Relaxed surfaces of Ca2Ag17 (R-3m)

Miller indices refer to the conventional cell with roughly a = 9.6 Å, c = 14.3 Å. A slab's termination, or an adsorbate's site, needn't be the most stable one. Unless it was free, the lattice is the bulk crystal's, which may come from another functional.

A (11-20) slab (34 Ag and 4 Ca atoms), relaxed in RPBE with the first 16 atoms held:
38
Lattice="7.4347 0 0 1.948 11.0107 0 0 0 23.335" pbc="T T F"
Ag 5.633 4.444 9.944
Ag 3.749 6.567 9.944
Ag 2.775 1.061 9.977
Ag 0.487 2.753 9.96
Ag 1.461 8.258 9.96
Ag 6.607 9.95 9.977
Ag 0 0 10.483
Ag 2.933 3.836 10.924
Ag 6.449 7.175 10.924
Ag 1.451 1.673 12.411
Ca 5.235 1.782 12.411
Ag 7.478 4.413 12.411
Ag 4.691 5.505 12.411
Ag 1.905 6.598 12.411
Ca 4.147 9.229 12.411
Ag 7.932 9.338 12.411
Ag 3.717 0 7.381
Ag 7.005 3.834 7.477
Ag 2.377 7.177 7.477
Ag 0.972 1.094 7.647
Ag 8.411 9.917 7.647
Ca 3.142 3.667 7.853
Ca 6.24 7.344 7.853
Ag 5.535 1.626 8.83
Ag 3.848 9.385 8.83
Ag 0.974 5.505 9.465
Ag 3.043 3.691 14.018
Ag 6.339 7.319 14.018
Ag 0 0 14.337
Ag 2.675 0.924 14.847
Ag 6.708 10.087 14.847
Ag 7.865 2.73 14.878
Ag 5.715 4.511 14.853
Ag 3.668 6.5 14.853
Ag 1.517 8.281 14.878
Ag 0.974 5.505 15.018
Ag 5.263 1.804 15.534
Ag 4.12 9.207 15.534

A (11-20) slab with O added as an adsorbate (34 Ag, 4 Ca and 1 O atoms), relaxed in RPBE with the first 21 atoms held:
39
Lattice="7.4347 0 0 1.948 11.0107 0 0 0 23.335" pbc="T T F"
Ag 5.263 1.804 6.551
Ag 4.12 9.207 6.551
Ag 0.974 5.505 7.067
Ag 2.675 0.924 7.238
Ag 7.865 2.73 7.207
Ag 5.715 4.511 7.232
Ag 3.668 6.5 7.232
Ag 1.517 8.281 7.207
Ag 6.708 10.087 7.238
Ag 0 0 7.748
Ag 3.043 3.691 8.067
Ag 6.339 7.319 8.067
Ag 1.451 1.673 9.674
Ca 5.235 1.782 9.674
Ag 7.478 4.413 9.674
Ag 4.691 5.505 9.674
Ag 1.905 6.598 9.674
Ca 4.147 9.229 9.674
Ag 7.932 9.338 9.674
Ag 2.933 3.836 11.161
Ag 6.449 7.175 11.161
Ag 7.399 0.018 11.542
Ag 3.725 6.652 12.033
Ag 7.917 2.756 12.087
Ag 5.631 4.402 12.137
Ag 8.872 8.263 12.122
Ag 6.524 9.923 12.142
Ag 2.862 1.136 12.165
Ag 8.382 5.52 12.638
Ag 3.816 9.478 13.191
Ag 5.574 1.602 13.311
Ag 0.979 1.075 14.418
Ag 8.406 9.889 14.427
Ca 3.384 4.081 14.507
Ca 5.829 7.013 14.51
Ag 7.162 3.74 14.599
Ag 2.415 7.301 14.604
Ag 5.669 10.992 14.746
O 4.176 5.902 15.183

A (11-20) slab with O added as an adsorbate (34 Ag, 4 Ca and 1 O atoms), relaxed in RPBE with the first 21 atoms held:
39
Lattice="7.4347 0 0 1.948 11.0107 0 0 0 23.335" pbc="T T F"
Ag 5.263 1.804 6.551
Ag 4.12 9.207 6.551
Ag 0.974 5.505 7.067
Ag 2.675 0.924 7.238
Ag 7.865 2.73 7.207
Ag 5.715 4.511 7.232
Ag 3.668 6.5 7.232
Ag 1.517 8.281 7.207
Ag 6.708 10.087 7.238
Ag 0 0 7.748
Ag 3.043 3.691 8.067
Ag 6.339 7.319 8.067
Ag 1.451 1.673 9.674
Ca 5.235 1.782 9.674
Ag 7.478 4.413 9.674
Ag 4.691 5.505 9.674
Ag 1.905 6.598 9.674
Ca 4.147 9.229 9.674
Ag 7.932 9.338 9.674
Ag 2.933 3.836 11.161
Ag 6.449 7.175 11.161
Ag 0 0 11.54
Ag 0.498 2.755 12.113
Ag 5.644 4.377 12.078
Ag 3.739 6.633 12.078
Ag 8.885 8.255 12.113
Ag 2.856 1.107 12.151
Ag 6.527 9.903 12.151
Ag 0.974 5.505 12.662
Ag 5.571 1.564 13.254
Ag 3.812 9.447 13.254
Ag 0.969 1.099 14.428
Ag 8.413 9.911 14.428
Ca 3.441 3.99 14.493
Ca 5.941 7.021 14.493
Ag 7.022 3.752 14.596
Ag 2.361 7.259 14.596
Ag 3.717 0 14.748
O 4.691 5.505 15.156

A (11-20) slab (34 Ag and 4 Ca atoms), relaxed in RPBE with the first 21 atoms held:
38
Lattice="7.4347 0 0 1.948 11.0107 0 0 0 23.335" pbc="T T F"
Ag 5.263 1.804 6.551
Ag 4.12 9.207 6.551
Ag 0.974 5.505 7.067
Ag 2.675 0.924 7.238
Ag 7.865 2.73 7.207
Ag 5.715 4.511 7.232
Ag 3.668 6.5 7.232
Ag 1.517 8.281 7.207
Ag 6.708 10.087 7.238
Ag 0 0 7.748
Ag 3.043 3.691 8.067
Ag 6.339 7.319 8.067
Ag 1.451 1.673 9.674
Ca 5.235 1.782 9.674
Ag 7.478 4.413 9.674
Ag 4.691 5.505 9.674
Ag 1.905 6.598 9.674
Ca 4.147 9.229 9.674
Ag 7.932 9.338 9.674
Ag 2.933 3.836 11.161
Ag 6.449 7.175 11.161
Ag 1.949 11.009 11.574
Ag 2.835 1.087 12.14
Ag 7.903 2.755 12.092
Ag 1.483 8.253 12.091
Ag 6.55 9.921 12.142
Ag 5.618 4.432 12.212
Ag 3.767 6.577 12.214
Ag 0.975 5.504 12.592
Ag 5.562 1.614 13.301
Ag 3.824 9.392 13.302
Ca 3.128 3.673 14.234
Ca 6.261 7.328 14.235
Ag 0.972 1.1 14.429
Ag 8.413 9.907 14.429
Ag 7.086 3.832 14.623
Ag 2.295 7.174 14.623
Ag 5.666 11.009 14.737

A (11-20) slab with CO added as an adsorbate (34 Ag, 1 C, 4 Ca and 1 O atoms), relaxed in RPBE with the first 21 atoms held:
40
Lattice="7.4347 0 0 1.948 11.0107 0 0 0 23.335" pbc="T T F"
Ag 5.263 1.804 6.551
Ag 4.12 9.207 6.551
Ag 0.974 5.505 7.067
Ag 2.675 0.924 7.238
Ag 7.865 2.73 7.207
Ag 5.715 4.511 7.232
Ag 3.668 6.5 7.232
Ag 1.517 8.281 7.207
Ag 6.708 10.087 7.238
Ag 0 0 7.748
Ag 3.043 3.691 8.067
Ag 6.339 7.319 8.067
Ag 1.451 1.673 9.674
Ca 5.235 1.782 9.674
Ag 7.478 4.413 9.674
Ag 4.691 5.505 9.674
Ag 1.905 6.598 9.674
Ca 4.147 9.229 9.674
Ag 7.932 9.338 9.674
Ag 2.933 3.836 11.161
Ag 6.449 7.175 11.161
Ag 7.421 -0.001 11.56
Ag 2.849 1.108 12.143
Ag 7.895 2.748 12.072
Ag 1.469 8.246 12.103
Ag 6.54 9.915 12.142
Ag 5.602 4.432 12.226
Ag 3.769 6.605 12.171
Ag 8.378 5.497 12.558
Ag 3.816 9.408 13.247
Ag 5.546 1.614 13.282
Ca 3.123 3.811 14.33
Ca 6.239 7.319 14.326
Ag 0.978 1.077 14.406
Ag 8.41 9.889 14.426
Ag 7.146 3.756 14.595
Ag 2.235 7.128 14.617
Ag 5.665 10.994 14.728
C 4.022 5.817 15.622
O 4.811 6.511 16.206

A (11-20) slab with CO added as an adsorbate (34 Ag, 1 C, 4 Ca and 1 O atoms), relaxed in RPBE with the first 21 atoms held:
40
Lattice="7.4347 0 0 1.948 11.0107 0 0 0 23.335" pbc="T T F"
Ag 5.263 1.804 6.551
Ag 4.12 9.207 6.551
Ag 0.974 5.505 7.067
Ag 2.675 0.924 7.238
Ag 7.865 2.73 7.207
Ag 5.715 4.511 7.232
Ag 3.668 6.5 7.232
Ag 1.517 8.281 7.207
Ag 6.708 10.087 7.238
Ag 0 0 7.748
Ag 3.043 3.691 8.067
Ag 6.339 7.319 8.067
Ag 1.451 1.673 9.674
Ca 5.235 1.782 9.674
Ag 7.478 4.413 9.674
Ag 4.691 5.505 9.674
Ag 1.905 6.598 9.674
Ca 4.147 9.229 9.674
Ag 7.932 9.338 9.674
Ag 2.933 3.836 11.161
Ag 6.449 7.175 11.161
Ag 1.951 11.008 11.568
Ag 2.834 1.09 12.144
Ag 7.905 2.755 12.094
Ag 1.478 8.253 12.094
Ag 6.545 9.919 12.139
Ag 5.616 4.43 12.201
Ag 3.764 6.578 12.21
Ag 8.407 5.503 12.59
Ag 5.556 1.605 13.284
Ag 3.818 9.394 13.298
Ca 6.253 7.324 14.235
Ca 3.14 3.702 14.275
Ag 0.96 1.088 14.416
Ag 8.403 9.901 14.432
Ag 7.066 3.826 14.616
Ag 2.294 7.18 14.626
Ag 5.664 11 14.736
C 3.27 4.64 16.725
O 3.312 4.996 17.817

A (01-11) slab (51 Ag and 6 Ca atoms), relaxed in RPBE with the first 22 atoms held:
57
Lattice="9.8013 0 0 -4.9006 16.7726 0 0 0 22.225" pbc="T T F"
Ag 0 4.647 9.834
Ag 0 15.988 9.95
Ag 4.901 10.558 10.066
Ag 0 11.239 10.444
Ag 3.414 1.424 10.95
Ag 6.387 1.424 10.95
Ca 0 1.235 11.135
Ag -2.467 9.507 11.079
Ag 2.467 9.507 11.079
Ag 2.45 4.091 11.17
Ag 7.351 4.091 11.17
Ca 4.901 6.947 11.206
Ag -2.973 12.477 11.17
Ag 2.973 12.477 11.17
Ag -2.467 15.447 11.262
Ag 2.467 15.447 11.262
Ag -1.486 6.757 11.391
Ag 1.486 6.757 11.391
Ag 0 13.715 11.897
Ag 4.901 14.396 12.275
Ag 0 8.966 12.391
Ag 4.901 3.535 12.507
Ag 4.901 6.22 7.653
Ag 0 0.975 7.946
Ag 4.901 1.469 8.21
Ag 2.168 2.77 8.633
Ag 7.634 2.77 8.633
Ag 3.389 8.432 8.583
Ag 6.412 8.432 8.583
Ag -2.477 16.599 8.637
Ag 2.477 16.599 8.637
Ag -2.339 11.089 8.678
Ag 2.339 11.089 8.678
Ag 2.447 5.751 8.857
Ag 7.354 5.751 8.857
Ca 0 8.27 9.002
Ag -1.489 13.754 9.035
Ag 1.489 13.754 9.035
Ca 4.901 14.259 9.066
Ag 4.901 3.988 9.51
Ag 0 4.145 12.837
Ca 4.901 10.673 13.265
Ag -1.491 11.205 13.303
Ag 1.491 11.205 13.303
Ca 0 16.68 13.33
Ag 2.31 2.423 13.465
Ag 7.491 2.423 13.465
Ag 2.718 5.39 13.71
Ag 7.083 5.39 13.71
Ag 2.481 8.346 13.699
Ag 7.32 8.346 13.699
Ag -2.332 13.88 13.665
Ag 2.332 13.88 13.665
Ag -3.44 16.546 13.739
Ag 3.44 16.546 13.739
Ag 0 6.692 14.097
Ag 4.901 7.177 14.377

A (01-11) slab (51 Ag and 6 Ca atoms), relaxed in RPBE with the first 35 atoms held:
57
Lattice="9.8013 0 0 -4.9006 16.7726 0 0 0 22.225" pbc="T T F"
Ag 4.901 7.177 6.598
Ag 0 6.692 6.878
Ag -3.44 16.546 7.236
Ag 3.44 16.546 7.236
Ag 2.718 5.39 7.265
Ag 7.083 5.39 7.265
Ag 2.481 8.346 7.276
Ag 7.32 8.346 7.276
Ag -2.332 13.88 7.31
Ag 2.332 13.88 7.31
Ag 2.31 2.423 7.51
Ag 7.491 2.423 7.51
Ca 0 16.68 7.645
Ca 4.901 10.673 7.71
Ag -1.491 11.205 7.672
Ag 1.491 11.205 7.672
Ag 0 4.145 8.138
Ag 4.901 3.535 8.468
Ag 0 8.966 8.584
Ag 4.901 14.396 8.7
Ag 0 13.715 9.078
Ag -1.486 6.757 9.584
Ag 1.486 6.757 9.584
Ag -2.467 15.447 9.713
Ag 2.467 15.447 9.713
Ca 0 1.235 9.84
Ag 2.45 4.091 9.805
Ag 7.351 4.091 9.805
Ca 4.901 6.947 9.769
Ag -2.973 12.477 9.805
Ag 2.973 12.477 9.805
Ag -2.467 9.507 9.896
Ag 2.467 9.507 9.896
Ag 3.414 1.424 10.025
Ag 6.387 1.424 10.025
Ag 0 11.286 10.618
Ag 4.901 10.607 11.047
Ag 0 15.947 11.006
Ag 0 4.537 11.261
Ag 4.901 3.977 11.467
Ca 4.901 14.25 11.91
Ca 0 8.274 11.971
Ag -1.495 13.744 11.953
Ag 1.495 13.744 11.953
Ag 2.44 5.746 12.118
Ag 7.361 5.746 12.118
Ag -2.332 11.079 12.322
Ag 2.332 11.079 12.322
Ag -2.477 16.587 12.338
Ag 2.477 16.587 12.338
Ag 2.192 2.758 12.354
Ag 7.609 2.758 12.354
Ag 3.386 8.423 12.393
Ag 6.415 8.423 12.393
Ag 4.901 1.442 12.748
Ag 0 0.985 13.017
Ag 4.901 6.21 13.316

A (01-11) slab with O added as an adsorbate (51 Ag, 6 Ca and 1 O atoms), relaxed in RPBE with the first 34 atoms held:
58
Lattice="9.8013 0 0 -4.9006 16.7726 0 0 0 22.225" pbc="T T F"
Ag 4.901 6.22 6.403
Ag 0 0.975 6.696
Ag 4.901 1.469 6.96
Ag 3.389 8.432 7.333
Ag 6.412 8.432 7.333
Ag 2.168 2.77 7.383
Ag 7.634 2.77 7.383
Ag -2.339 11.089 7.428
Ag 2.339 11.089 7.428
Ag -2.477 16.599 7.387
Ag 2.477 16.599 7.387
Ag 2.447 5.751 7.607
Ag 7.354 5.751 7.607
Ca 0 8.27 7.752
Ag -1.489 13.754 7.785
Ag 1.489 13.754 7.785
Ca 4.901 14.259 7.816
Ag 4.901 3.988 8.26
Ag 0 4.647 8.584
Ag 0 15.988 8.7
Ag 4.901 10.558 8.816
Ag 0 11.239 9.194
Ag 3.414 1.424 9.7
Ag 6.387 1.424 9.7
Ag -2.467 9.507 9.829
Ag 2.467 9.507 9.829
Ca 0 1.235 9.885
Ag 2.45 4.091 9.92
Ag 7.351 4.091 9.92
Ag -2.973 12.477 9.92
Ag 2.973 12.477 9.92
Ca 4.901 6.947 9.956
Ag -2.467 15.447 10.012
Ag 2.467 15.447 10.012
Ag -1.457 6.722 10.139
Ag 1.458 6.723 10.139
Ag 0.002 13.679 10.727
Ag 4.901 14.323 11.128
Ag 0 8.979 11.171
Ag 4.9 3.683 11.548
Ag -0.001 4.047 11.593
O 4.905 8.466 11.581
Ca 4.9 10.542 11.959
Ag -1.474 11.206 12.039
Ag 1.484 11.199 12.044
Ca 0 16.659 12.084
Ag 2.329 2.323 12.196
Ag 7.471 2.322 12.197
Ag 2.539 8.107 12.403
Ag 7.265 8.105 12.404
Ag -2.309 13.868 12.438
Ag 2.314 13.864 12.439
Ag -3.453 16.489 12.511
Ag 3.453 16.488 12.511
Ag 2.468 5.187 12.574
Ag 7.331 5.186 12.575
Ag -0.001 6.696 12.836
Ag 4.899 6.32 13.182

A (01-11) slab with O added as an adsorbate (51 Ag, 6 Ca and 1 O atoms), relaxed in RPBE with the first 35 atoms held:
58
Lattice="9.8013 0 0 -4.9006 16.7726 0 0 0 22.225" pbc="T T F"
Ag 4.901 7.177 6.598
Ag 0 6.692 6.878
Ag -3.44 16.546 7.236
Ag 3.44 16.546 7.236
Ag 2.718 5.39 7.265
Ag 7.083 5.39 7.265
Ag 2.481 8.346 7.276
Ag 7.32 8.346 7.276
Ag -2.332 13.88 7.31
Ag 2.332 13.88 7.31
Ag 2.31 2.423 7.51
Ag 7.491 2.423 7.51
Ca 0 16.68 7.645
Ca 4.901 10.673 7.71
Ag -1.491 11.205 7.672
Ag 1.491 11.205 7.672
Ag 0 4.145 8.138
Ag 4.901 3.535 8.468
Ag 0 8.966 8.584
Ag 4.901 14.396 8.7
Ag 0 13.715 9.078
Ag -1.486 6.757 9.584
Ag 1.486 6.757 9.584
Ag -2.467 15.447 9.713
Ag 2.467 15.447 9.713
Ca 0 1.235 9.84
Ag 2.45 4.091 9.805
Ag 7.351 4.091 9.805
Ca 4.901 6.947 9.769
Ag -2.973 12.477 9.805
Ag 2.973 12.477 9.805
Ag -2.467 9.507 9.896
Ag 2.467 9.507 9.896
Ag 3.414 1.424 10.025
Ag 6.387 1.424 10.025
Ag 0.001 11.282 10.596
Ag 4.901 10.613 11.003
Ag 0 15.973 11.05
Ag 4.9 4.041 11.425
Ag -0.001 4.429 11.431
O 4.902 16.466 11.467
Ca 4.9 14.388 11.849
Ag -1.476 13.754 11.934
Ag 1.477 13.754 11.935
Ca 0 8.313 11.972
Ag 2.42 5.844 12.099
Ag 7.381 5.845 12.099
Ag 2.35 0.051 12.299
Ag 7.45 0.052 12.299
Ag -2.311 11.092 12.314
Ag 2.313 11.093 12.315
Ag 3.407 8.471 12.399
Ag 6.393 8.471 12.4
Ag 2.436 2.97 12.469
Ag 7.363 2.971 12.47
Ag 4.899 1.443 12.762
Ag -0.002 1.838 13.085
Ag 4.9 6.231 13.307

A (01-11) slab (51 Ag and 6 Ca atoms), relaxed in RPBE with the first 34 atoms held:
57
Lattice="9.8013 0 0 -4.9006 16.7726 0 0 0 22.225" pbc="T T F"
Ag 4.901 6.22 6.403
Ag 0 0.975 6.696
Ag 4.901 1.469 6.96
Ag 3.389 8.432 7.333
Ag 6.412 8.432 7.333
Ag 2.168 2.77 7.383
Ag 7.634 2.77 7.383
Ag -2.339 11.089 7.428
Ag 2.339 11.089 7.428
Ag -2.477 16.599 7.387
Ag 2.477 16.599 7.387
Ag 2.447 5.751 7.607
Ag 7.354 5.751 7.607
Ca 0 8.27 7.752
Ag -1.489 13.754 7.785
Ag 1.489 13.754 7.785
Ca 4.901 14.259 7.816
Ag 4.901 3.988 8.26
Ag 0 4.647 8.584
Ag 0 15.988 8.7
Ag 4.901 10.558 8.816
Ag 0 11.239 9.194
Ag 3.414 1.424 9.7
Ag 6.387 1.424 9.7
Ag -2.467 9.507 9.829
Ag 2.467 9.507 9.829
Ca 0 1.235 9.885
Ag 2.45 4.091 9.92
Ag 7.351 4.091 9.92
Ag -2.973 12.477 9.92
Ag 2.973 12.477 9.92
Ca 4.901 6.947 9.956
Ag -2.467 15.447 10.012
Ag 2.467 15.447 10.012
Ag -1.475 6.751 10.167
Ag 1.475 6.751 10.167
Ag 0 13.671 10.743
Ag 0 9.018 11.143
Ag 4.901 14.322 11.148
Ag 4.901 3.563 11.416
Ag 0 4.153 11.6
Ca 4.901 10.715 11.994
Ag -1.498 11.219 12.061
Ag 1.498 11.219 12.061
Ca 0 16.68 12.085
Ag 2.312 2.414 12.215
Ag 7.489 2.414 12.215
Ag 2.494 8.338 12.436
Ag 7.307 8.338 12.436
Ag -2.323 13.89 12.438
Ag 2.323 13.89 12.438
Ag 2.699 5.381 12.476
Ag 7.103 5.381 12.476
Ag -3.451 16.549 12.476
Ag 3.451 16.549 12.476
Ag 0 6.719 12.824
Ag 4.901 7.125 13.115

A (01-11) slab with CO added as an adsorbate (51 Ag, 1 C, 6 Ca and 1 O atoms), relaxed in RPBE with the first 34 atoms held:
59
Lattice="9.8013 0 0 -4.9006 16.7726 0 0 0 22.225" pbc="T T F"
Ag 4.901 6.22 6.403
Ag 0 0.975 6.696
Ag 4.901 1.469 6.96
Ag 3.389 8.432 7.333
Ag 6.412 8.432 7.333
Ag 2.168 2.77 7.383
Ag 7.634 2.77 7.383
Ag -2.339 11.089 7.428
Ag 2.339 11.089 7.428
Ag -2.477 16.599 7.387
Ag 2.477 16.599 7.387
Ag 2.447 5.751 7.607
Ag 7.354 5.751 7.607
Ca 0 8.27 7.752
Ag -1.489 13.754 7.785
Ag 1.489 13.754 7.785
Ca 4.901 14.259 7.816
Ag 4.901 3.988 8.26
Ag 0 4.647 8.584
Ag 0 15.988 8.7
Ag 4.901 10.558 8.816
Ag 0 11.239 9.194
Ag 3.414 1.424 9.7
Ag 6.387 1.424 9.7
Ag -2.467 9.507 9.829
Ag 2.467 9.507 9.829
Ca 0 1.235 9.885
Ag 2.45 4.091 9.92
Ag 7.351 4.091 9.92
Ag -2.973 12.477 9.92
Ag 2.973 12.477 9.92
Ca 4.901 6.947 9.956
Ag -2.467 15.447 10.012
Ag 2.467 15.447 10.012
Ag -1.475 6.752 10.167
Ag 1.475 6.752 10.167
Ag 0 13.666 10.752
Ag 0 9.017 11.143
Ag 4.901 14.33 11.143
Ag 4.901 3.572 11.413
Ag 0 4.16 11.595
Ca 4.901 10.706 11.991
Ag -1.497 11.219 12.062
Ag 1.497 11.219 12.062
Ca 0 16.684 12.113
Ag 2.309 2.42 12.219
Ag 7.493 2.42 12.219
Ag 2.495 8.339 12.438
Ag 7.307 8.339 12.438
Ag -2.336 13.884 12.439
Ag 2.336 13.884 12.439
Ag 2.695 5.382 12.478
Ag 7.106 5.382 12.478
Ag -3.456 16.551 12.48
Ag 3.456 16.551 12.48
Ag 0 6.721 12.826
Ag 4.901 7.116 13.117
C 4.901 0.502 14.704
O 4.901 0.785 15.812

A (01-11) slab with CO added as an adsorbate (51 Ag, 1 C, 6 Ca and 1 O atoms), relaxed in RPBE with the first 35 atoms held:
59
Lattice="9.8013 0 0 -4.9006 16.7726 0 0 0 22.225" pbc="T T F"
Ag 4.901 7.177 6.598
Ag 0 6.692 6.878
Ag -3.44 16.546 7.236
Ag 3.44 16.546 7.236
Ag 2.718 5.39 7.265
Ag 7.083 5.39 7.265
Ag 2.481 8.346 7.276
Ag 7.32 8.346 7.276
Ag -2.332 13.88 7.31
Ag 2.332 13.88 7.31
Ag 2.31 2.423 7.51
Ag 7.491 2.423 7.51
Ca 0 16.68 7.645
Ca 4.901 10.673 7.71
Ag -1.491 11.205 7.672
Ag 1.491 11.205 7.672
Ag 0 4.145 8.138
Ag 4.901 3.535 8.468
Ag 0 8.966 8.584
Ag 4.901 14.396 8.7
Ag 0 13.715 9.078
Ag -1.486 6.757 9.584
Ag 1.486 6.757 9.584
Ag -2.467 15.447 9.713
Ag 2.467 15.447 9.713
Ca 0 1.235 9.84
Ag 2.45 4.091 9.805
Ag 7.351 4.091 9.805
Ca 4.901 6.947 9.769
Ag -2.973 12.477 9.805
Ag 2.973 12.477 9.805
Ag -2.467 9.507 9.896
Ag 2.467 9.507 9.896
Ag 3.414 1.424 10.025
Ag 6.387 1.424 10.025
Ag -0.002 11.284 10.614
Ag 4.901 10.615 11.011
Ag 0.001 15.95 11.014
Ag 0 4.545 11.286
Ag 4.901 3.975 11.471
Ag -1.484 13.741 11.944
Ag 1.48 13.738 11.942
Ca 4.901 14.223 11.926
Ca 0 8.287 11.975
Ag 2.435 5.762 12.116
Ag 7.366 5.763 12.116
Ag -2.323 11.079 12.317
Ag 2.32 11.076 12.316
Ag -2.483 16.611 12.321
Ag 2.483 16.613 12.32
Ag 2.205 2.773 12.356
Ag 7.598 2.774 12.355
Ag 3.395 8.428 12.371
Ag 6.406 8.429 12.372
Ag 4.9 1.44 12.74
Ag 0.001 1.041 12.995
Ag 4.901 6.222 13.308
C 4.473 14.129 14.55
O 4.261 14.133 15.674

A (11-20) slab (51 Ag and 6 Ca atoms), relaxed in r2SCAN with the first 19 atoms held:
57
Lattice="7.2425 0 0 1.8836 10.7239 0 0 0 27.9071" pbc="T T F"
Ag 2.845 3.742 12.287
Ag 6.281 6.982 12.287
Ag 0 0 12.735
Ag 2.708 1.04 13.217
Ag 0.471 2.681 13.232
Ag 5.476 4.321 13.248
Ag 3.65 6.402 13.248
Ag 1.413 8.043 13.232
Ag 6.418 9.683 13.217
Ag 0.942 5.362 13.729
Ag 5.339 1.62 14.178
Ag 3.787 9.104 14.178
Ag 3.621 0 15.62
Ag 0.903 1.061 15.62
Ca 3.106 3.65 15.62
Ag 6.78 3.739 15.62
Ag 2.347 6.985 15.62
Ca 6.02 7.074 15.62
Ag 8.223 9.663 15.62
Ag 5.106 1.782 7.876
Ag 4.02 8.942 7.876
Ag 0.942 5.362 8.411
Ag 2.593 0.887 8.472
Ag 7.659 2.666 8.468
Ag 5.576 4.42 8.459
Ag 3.55 6.304 8.459
Ag 1.467 8.058 8.468
Ag 6.533 9.836 8.472
Ag 0 0 8.98
Ag 2.991 3.569 9.254
Ag 6.135 7.154 9.254
Ag 1.425 1.651 10.845
Ag 4.563 5.362 10.828
Ag 7.701 9.073 10.845
Ca 5.094 1.691 10.906
Ag 7.266 4.299 10.925
Ag 1.86 6.425 10.925
Ca 4.033 9.033 10.906
Ag 5.379 1.581 17.011
Ag 3.747 9.143 17.011
Ag 0.942 5.362 17.471
Ag 0.499 2.676 17.963
Ag 5.407 4.284 17.997
Ag 3.719 6.44 17.997
Ag 8.627 8.048 17.963
Ag 2.74 1.062 18.09
Ag 6.386 9.662 18.09
Ag 0 0 18.537
Ag 2.774 3.807 19.119
Ag 6.352 6.917 19.119
Ca 5.113 1.785 20.093
Ca 4.014 8.939 20.093
Ag 7.228 4.311 20.211
Ag 1.898 6.413 20.211
Ag 1.309 1.69 20.412
Ag 7.817 9.034 20.412
Ag 4.563 5.362 20.525

A (11-20) slab (51 Ag and 6 Ca atoms), relaxed in r2SCAN with the first 22 atoms held:
57
Lattice="7.2425 0 0 1.8836 10.7239 0 0 0 29.35" pbc="T T F"
Ag 2.845 3.742 12.287
Ag 6.281 6.982 12.287
Ag 0 0 12.735
Ag 2.708 1.04 13.217
Ag 0.471 2.681 13.232
Ag 5.476 4.321 13.248
Ag 3.65 6.402 13.248
Ag 1.413 8.043 13.232
Ag 6.418 9.683 13.217
Ag 0.942 5.362 13.729
Ag 5.339 1.62 14.178
Ag 3.787 9.104 14.178
Ag 3.621 0 15.62
Ag 0.903 1.061 15.62
Ca 3.106 3.65 15.62
Ag 6.78 3.739 15.62
Ag 2.347 6.985 15.62
Ca 6.02 7.074 15.62
Ag 8.223 9.663 15.62
Ag 5.339 1.62 17.063
Ag 3.787 9.104 17.063
Ag 0.942 5.362 17.511
Ag 5.063 1.772 7.951
Ag 5.624 4.447 8.443
Ag 1.06 5.378 8.373
Ag 2.546 0.814 8.513
Ag 7.677 2.683 8.455
Ag 3.664 6.441 8.508
Ag 1.541 8.114 8.502
Ag 6.45 9.764 8.517
Ag 7.151 0.063 9.056
Ag 3.035 3.56 9.222
Ag 6.278 7.077 9.37
Ag 1.42 1.664 10.848
Ag 4.576 5.331 10.827
Ca 4.044 9.036 10.797
Ag 7.302 4.323 10.91
Ag 1.898 6.459 10.901
Ag 7.713 9.082 10.858
Ca 5.054 1.698 10.956
Ag 0.488 2.66 17.973
Ag 5.488 4.341 18
Ag 3.723 6.437 18.01
Ag 8.643 8.04 17.993
Ag 2.705 1.007 18.076
Ag 6.409 9.663 18.096
Ag 7.227 0.007 18.58
Ag 2.874 3.762 18.895
Ag 6.348 6.914 19.157
Ca 4.015 8.942 20.123
Ca 5.048 1.829 20.183
Ag 7.23 4.294 20.275
Ag 1.902 6.399 20.262
Ag 1.358 1.681 20.437
Ag 7.806 9.023 20.434
Ag 4.57 5.31 20.552
Ag 2.444 3.92 21.633

A (10-11) slab (68 Ag and 8 Ca atoms), relaxed in r2SCAN:
76
Lattice="7.2425 0 0 1.8836 14.362 0 0 0 29.2866" pbc="T T F"
Ag 1.309 7.504 7.543
Ag 5.617 1.589 8.625
Ag 2.371 5.249 8.602
Ag 6.475 8.87 8.618
Ag 3.288 12.535 8.637
Ag 2.831 0.573 8.927
Ca 6.133 5.357 8.898
Ag 3.754 7.76 8.904
Ag 1.882 9.922 8.892
Ag 0.961 2.656 8.952
Ca 6.998 12.498 8.992
Ag 3.697 3.19 9.894
Ag 4.586 10.41 9.941
Ag 0.107 0.084 10.289
Ag 1.019 7.227 10.385
Ag 5.488 8.014 11.049
Ag 2.338 11.608 11.048
Ag 4.584 0.823 11.059
Ag 6.305 2.994 11.08
Ag 1.456 4.383 11.065
Ag 3.818 5.82 11.059
Ag 7.232 10.163 11.096
Ag 4.707 13.05 11.11
Ag 1.878 1.627 11.807
Ag 2.811 8.832 11.786
Ag 6.455 5.643 12.169
Ag 7.372 12.831 12.216
Ag 6.283 1.093 13.235
Ag 1.901 6.102 13.191
Ag 7.211 8.251 13.229
Ag 2.818 13.266 13.238
Ca 4.07 3.577 13.493
Ca 5.009 10.752 13.492
Ag 3.658 0.022 13.574
Ag 0.496 3.635 13.576
Ag 4.596 7.166 13.556
Ag 1.424 10.799 13.563
Ag 2.359 8.418 14.633
Ag 1.409 1.242 14.653
Ag 6.414 2.494 15.73
Ag 3.271 6.026 15.71
Ag 7.351 9.638 15.712
Ag 4.226 13.223 15.723
Ca 6.939 6.083 15.793
Ca 7.884 13.27 15.794
Ag 2.832 10.757 16.049
Ag 3.799 1.409 16.058
Ag 1.866 3.558 16.096
Ag 4.727 8.567 16.052
Ag 4.555 4.017 17.117
Ag 5.521 11.191 17.071
Ag 0.956 0.828 17.501
Ag 1.889 8.033 17.48
Ag 5.522 1.646 18.237
Ag 7.192 3.84 18.227
Ag 2.311 5.278 18.222
Ag 4.704 6.666 18.206
Ag 6.426 8.837 18.228
Ag 8.186 10.972 18.176
Ag 3.313 12.414 18.239
Ag 5.661 13.859 18.19
Ag 2.749 2.433 18.901
Ag 3.66 9.576 18.997
Ag 8.307 13.612 19.346
Ag 7.313 6.47 19.393
Ag 2.806 7.005 20.334
Ca 5.896 11.525 20.294
Ag 7.256 1.9 20.383
Ca 4.877 4.303 20.388
Ag 8.179 9.087 20.359
Ag 3.769 14.1 20.394
Ag 2.363 11.487 20.65
Ag 4.535 0.79 20.669
Ag 1.396 4.411 20.685
Ag 5.393 8.071 20.661
Ag 2.459 2.156 21.743
